Relaxed structures from a DFT study of a vacancy of O next to interstitial H in HfO2 (Pca21); at a 3-fold site of O

They can include metastable forms, forms that only their symmetry keeps from distorting, and reference structures, such as a clean host or a free molecule. Many lattices were held, and may come from another functional. Learned potentials proposed many of the starting structures, and made any amorphous part.

A supercell with the defect (1 H, 32 Hf and 63 O atoms, charge +1), relaxed in HSE06:
96
Lattice="10.4922 0 0 0 5.0301 10.1176 5.2461 -10.0602 0" pbc="T T T"
Hf 10.661 -8.888 0
Hf 8.042 -6.215 0.011
Hf 13.287 -6.203 0.023
Hf 5.428 -3.856 0.009
Hf 2.789 -1.18 0.001
Hf 8.04 -1.174 0.008
O 6.678 -5.212 1.273
O 11.91 -5.092 1.265
O 4.069 -4.852 1.284
O 9.31 -4.827 1.27
O 1.368 -0.239 1.284
O 6.648 -0.182 1.268
O 4.016 0.182 1.269
O 9.251 0.221 1.273
O 5.949 -7.907 1.807
O 11.203 -7.857 1.787
O 8.571 -7.198 1.816
O 13.807 -7.172 1.832
O 5.962 -2.842 1.806
H 11.177 -2.825 1.803
O 3.279 -2.187 1.809
O 8.642 -2.185 1.802
Hf 5.098 -6.221 2.546
Hf 10.312 -6.199 2.549
Hf 7.697 -3.849 2.542
Hf 5.063 -1.171 2.539
Hf 2.445 1.169 2.54
Hf 7.672 1.193 2.531
Hf 13.025 -3.896 2.579
Hf 10.272 -1.084 2.566
O 6.46 -5.207 3.801
O 11.71 -5.21 3.787
O 3.844 -4.857 3.809
O 9.08 -4.841 3.795
O 1.201 -0.164 3.81
O 6.443 -0.182 3.79
O 3.822 0.18 3.802
O 9.077 0.184 3.783
O 7.165 -7.879 4.337
O 12.406 -7.895 4.346
O 9.788 -7.198 4.338
O 15.037 -7.203 4.348
O 7.159 -2.851 4.338
O 12.381 -2.838 4.28
O 4.523 -2.19 4.323
O 9.783 -2.175 4.313
Hf 8.044 -6.201 5.071
Hf 13.289 -6.223 5.085
Hf 5.426 -3.852 5.082
Hf 10.662 -3.858 5.062
Hf 2.789 -1.177 5.069
Hf 8.033 -1.176 5.071
Hf 5.409 1.171 5.072
Hf 10.674 1.19 5.092
O 6.663 -5.216 6.332
O 11.908 -5.212 6.321
O 9.286 -4.846 6.326
O 14.532 -4.849 6.331
O 6.653 -0.189 6.323
O 11.913 -0.18 6.331
O 4.034 0.183 6.334
O 9.28 0.179 6.318
O 11.211 -2.855 6.846
O 5.957 -2.858 6.877
O 3.335 -2.182 6.855
O 8.579 -2.178 6.858
O 0.709 2.166 6.893
O 5.954 2.171 6.87
O 3.329 2.857 6.875
O 8.582 2.852 6.877
Hf 10.321 -6.204 7.598
Hf 15.571 -6.2 7.603
Hf 7.703 -3.86 7.599
Hf 12.947 -3.859 7.598
Hf 5.07 -1.177 7.602
Hf 10.321 -1.19 7.576
Hf 2.462 1.173 7.605
Hf 7.686 1.172 7.59
O 11.7 -0.205 8.847
O 9.09 0.19 8.85
O 6.464 -5.215 8.86
O 11.705 -5.215 8.854
O 14.328 -4.851 8.86
O 9.084 -4.846 8.855
O 6.462 -0.189 8.856
O 3.829 0.182 8.87
O 7.159 -2.862 9.409
O 12.407 -2.854 9.399
O 4.528 -2.173 9.406
O 9.781 -2.173 9.387
O 1.892 2.161 9.431
O 7.167 2.171 9.398
O 4.53 2.852 9.402
O 9.796 2.864 9.419
Hf 10.634 1.127 10.049
Hf 5.414 -3.858 10.116

A supercell with the defect (1 H, 32 Hf and 63 O atoms, charge +1), relaxed in PBEsol:
96
Lattice="10.4922 0 0 0 5.0301 10.1176 5.2461 -10.0602 0" pbc="T T T"
Hf 8.044 -6.21 0.001
Hf 13.287 -6.198 0.015
O 6.663 -5.225 1.274
O 11.893 -5.107 1.27
O 4.055 -4.839 1.284
O 9.295 -4.813 1.271
O 1.357 -0.247 1.282
O 6.636 -0.196 1.27
O 4.004 0.195 1.269
O 9.238 0.233 1.273
O 5.939 -7.919 1.816
O 11.194 -7.87 1.796
O 8.563 -7.184 1.826
O 13.797 -7.159 1.842
O 5.955 -2.854 1.814
H 11.174 -2.839 1.804
O 3.272 -2.172 1.82
O 8.637 -2.177 1.811
Hf 5.096 -6.215 2.536
Hf 10.312 -6.193 2.538
Hf 7.693 -3.855 2.532
Hf 5.061 -1.167 2.529
Hf 2.443 1.165 2.53
Hf 7.671 1.19 2.522
Hf 13.018 -3.894 2.57
Hf 10.272 -1.081 2.555
O 6.472 -5.218 3.803
O 11.721 -5.221 3.791
O 3.856 -4.844 3.81
O 9.092 -4.828 3.797
O 1.217 -0.179 3.81
O 6.458 -0.194 3.791
O 3.837 0.195 3.802
O 9.093 0.201 3.786
O 7.172 -7.892 4.346
O 9.797 -7.185 4.347
O 7.167 -2.863 4.347
O 12.388 -2.849 4.293
O 4.53 -2.176 4.333
O 9.79 -2.162 4.32
O 15.044 -7.189 4.358
O 7.168 2.153 4.355
Hf 8.045 -6.197 5.061
Hf 13.288 -6.217 5.074
Hf 5.426 -3.855 5.072
Hf 10.661 -3.862 5.055
Hf 2.791 -1.17 5.059
Hf 8.034 -1.17 5.061
Hf 5.409 1.167 5.062
Hf 10.674 1.185 5.081
O 6.647 -5.229 6.332
O 11.892 -5.225 6.324
O 9.271 -4.834 6.327
O 14.516 -4.836 6.331
O 6.637 -0.202 6.324
O 11.897 -0.193 6.333
O 4.019 0.196 6.335
O 9.265 0.192 6.319
O 5.947 -2.871 6.887
O 11.2 -2.868 6.858
O 3.325 -2.169 6.864
O 8.57 -2.166 6.866
O 0.699 2.153 6.902
O 5.944 2.158 6.879
O 3.319 2.869 6.884
O 8.572 2.866 6.886
Hf 10.319 -6.2 7.589
Hf 15.569 -6.196 7.593
Hf 7.701 -3.864 7.589
Hf 12.945 -3.863 7.589
Hf 5.067 -1.173 7.592
Hf 10.319 -1.184 7.568
Hf 2.459 1.169 7.597
Hf 7.684 1.167 7.579
O 9.1 0.2 8.848
O 6.476 -5.227 8.86
O 11.718 -5.228 8.855
O 9.096 -4.833 8.856
O 14.34 -4.84 8.861
O 6.475 -0.202 8.857
O 11.714 -0.218 8.85
O 3.842 0.194 8.871
O 7.168 -2.874 9.418
O 12.416 -2.867 9.41
O 4.534 -2.161 9.414
O 9.789 -2.16 9.397
O 1.902 2.148 9.44
O 7.177 2.158 9.407
O 4.538 2.864 9.411
O 9.806 2.877 9.43
Hf 10.636 1.126 10.044
Hf 5.416 -3.862 10.107
Hf 10.662 -3.863 10.108
Hf 5.429 1.169 10.116
Hf 2.79 3.854 10.109
Hf 8.041 3.859 10.116

A supercell with the defect (1 H, 32 Hf and 63 O atoms, charge +1), relaxed in RPBE:
96
Lattice="10.4922 0 0 0 5.0301 10.1176 5.2461 -10.0602 0" pbc="T T T"
Hf 13.286 -6.194 0.008
O 6.646 -5.24 1.262
O 11.873 -5.12 1.266
O 4.037 -4.823 1.271
O 9.281 -4.797 1.263
O 1.347 -0.262 1.267
O 6.626 -0.212 1.26
O 3.992 0.21 1.258
O 9.229 0.238 1.263
O 5.921 -7.936 1.837
O 11.177 -7.889 1.818
O 8.546 -7.165 1.848
O 5.939 -2.871 1.834
H 11.166 -2.855 1.822
O 8.627 -2.17 1.826
O 3.254 -2.15 1.841
O 13.779 -7.142 1.863
Hf 5.092 -6.212 2.527
Hf 10.312 -6.192 2.53
Hf 7.692 -3.86 2.525
Hf 5.061 -1.166 2.52
Hf 10.283 -1.098 2.54
Hf 2.444 1.164 2.52
Hf 7.675 1.184 2.516
Hf 13.008 -3.889 2.556
O 6.483 -5.235 3.791
O 11.732 -5.233 3.783
O 3.865 -4.826 3.795
O 9.105 -4.816 3.787
O 1.232 -0.195 3.796
O 6.475 -0.21 3.78
O 3.853 0.21 3.79
O 9.112 0.211 3.773
O 12.396 -2.861 4.306
O 9.805 -2.152 4.334
O 9.814 -7.168 4.37
O 15.059 -7.171 4.378
O 7.182 -2.881 4.366
O 4.545 -2.157 4.353
O 1.942 2.148 4.369
O 7.187 2.133 4.377
Hf 2.79 -1.166 5.049
Hf 8.043 -6.197 5.054
Hf 13.286 -6.213 5.064
Hf 5.424 -3.858 5.063
Hf 10.658 -3.866 5.051
Hf 8.035 -1.169 5.051
Hf 5.409 1.164 5.053
Hf 10.672 1.18 5.069
O 6.631 -5.244 6.32
O 11.877 -5.239 6.314
O 9.254 -4.821 6.317
O 14.5 -4.822 6.319
O 6.621 -0.219 6.312
O 11.88 -0.208 6.322
O 4.003 0.21 6.323
O 9.249 0.207 6.307
O 5.929 -2.889 6.907
O 11.183 -2.886 6.88
O 3.307 -2.152 6.882
O 8.554 -2.149 6.886
O 5.925 2.139 6.901
O 11.171 2.134 6.924
O 3.3 2.888 6.909
O 8.554 2.885 6.909
Hf 10.32 -6.198 7.581
Hf 15.569 -6.194 7.583
Hf 7.7 -3.866 7.58
Hf 12.945 -3.864 7.582
Hf 5.066 -1.17 7.584
Hf 10.319 -1.179 7.563
Hf 2.457 1.167 7.589
Hf 7.685 1.164 7.57
O 6.491 -5.24 8.847
O 11.733 -5.242 8.845
O 9.112 -4.817 8.845
O 14.355 -4.825 8.849
O 6.489 -0.218 8.846
O 11.727 -0.229 8.844
O 9.113 0.215 8.836
O 3.856 0.208 8.859
O 7.185 -2.891 9.44
O 12.433 -2.883 9.431
O 4.55 -2.144 9.436
O 9.807 -2.141 9.42
O 7.195 2.14 9.427
O 4.557 2.883 9.433
O 1.921 2.131 9.465
O 9.827 2.899 9.456
Hf 10.637 1.133 10.044
Hf 5.415 -3.865 10.1
Hf 10.664 -3.864 10.101
Hf 8.044 -1.176 10.111
Hf 5.429 1.166 10.106
Hf 2.792 3.859 10.099
Hf 8.042 3.861 10.107

A supercell with the defect (1 H, 32 Hf and 63 O atoms, charge +1), relaxed in r2SCAN:
96
Lattice="10.4922 0 0 0 5.0301 10.1176 5.2461 -10.0602 0" pbc="T T T"
Hf 8.042 -6.21 0.003
Hf 13.286 -6.199 0.016
Hf 5.428 -3.86 0.001
Hf 8.039 -1.171 0
O 6.665 -5.223 1.27
O 11.896 -5.103 1.266
O 4.056 -4.841 1.28
O 9.297 -4.816 1.267
O 1.36 -0.246 1.279
O 6.638 -0.194 1.266
O 4.006 0.193 1.265
O 9.241 0.229 1.269
O 5.941 -7.916 1.818
O 11.196 -7.866 1.798
O 8.564 -7.187 1.827
O 13.798 -7.163 1.843
O 5.955 -2.853 1.816
H 11.169 -2.835 1.812
O 3.272 -2.174 1.821
O 8.633 -2.177 1.813
Hf 5.095 -6.216 2.538
Hf 10.312 -6.195 2.541
Hf 7.695 -3.854 2.535
Hf 5.062 -1.168 2.531
Hf 2.445 1.166 2.532
Hf 7.673 1.189 2.526
Hf 13.02 -3.894 2.571
Hf 10.275 -1.086 2.556
O 6.469 -5.217 3.798
O 11.72 -5.219 3.787
O 3.853 -4.846 3.806
O 9.091 -4.831 3.793
O 1.213 -0.176 3.806
O 6.455 -0.192 3.788
O 3.835 0.192 3.798
O 9.09 0.196 3.782
O 7.172 -7.889 4.348
O 9.796 -7.189 4.348
O 7.166 -2.861 4.347
O 12.387 -2.846 4.293
O 4.53 -2.179 4.334
O 9.79 -2.166 4.322
O 15.043 -7.193 4.359
O 7.167 2.155 4.356
Hf 8.043 -6.198 5.063
Hf 13.287 -6.218 5.077
Hf 5.426 -3.855 5.075
Hf 10.661 -3.861 5.058
Hf 2.789 -1.171 5.061
Hf 8.033 -1.172 5.063
Hf 5.409 1.168 5.065
Hf 10.674 1.185 5.083
O 6.65 -5.227 6.329
O 11.895 -5.224 6.32
O 9.273 -4.836 6.323
O 14.519 -4.839 6.327
O 6.64 -0.201 6.32
O 11.899 -0.192 6.329
O 4.021 0.193 6.331
O 9.267 0.189 6.315
O 5.949 -2.868 6.888
O 11.202 -2.866 6.859
O 3.326 -2.172 6.865
O 8.571 -2.169 6.868
O 0.7 2.156 6.903
O 5.946 2.161 6.88
O 3.32 2.867 6.886
O 8.573 2.862 6.888
Hf 10.32 -6.201 7.591
Hf 15.57 -6.198 7.595
Hf 7.702 -3.864 7.591
Hf 12.947 -3.862 7.591
Hf 5.068 -1.174 7.594
Hf 10.32 -1.185 7.57
Hf 2.461 1.169 7.598
Hf 7.686 1.167 7.582
O 11.712 -0.215 8.846
O 9.1 0.199 8.844
O 6.475 -5.225 8.856
O 11.716 -5.226 8.851
O 9.096 -4.835 8.852
O 14.339 -4.842 8.857
O 6.473 -0.201 8.853
O 3.841 0.192 8.867
O 7.168 -2.872 9.42
O 12.416 -2.864 9.409
O 4.535 -2.164 9.417
O 9.789 -2.163 9.399
O 1.901 2.152 9.441
O 7.176 2.161 9.408
O 4.538 2.862 9.413
O 9.805 2.874 9.431
Hf 10.636 1.127 10.046
Hf 5.415 -3.861 10.11
Hf 10.662 -3.861 10.111
Hf 2.79 3.855 10.111
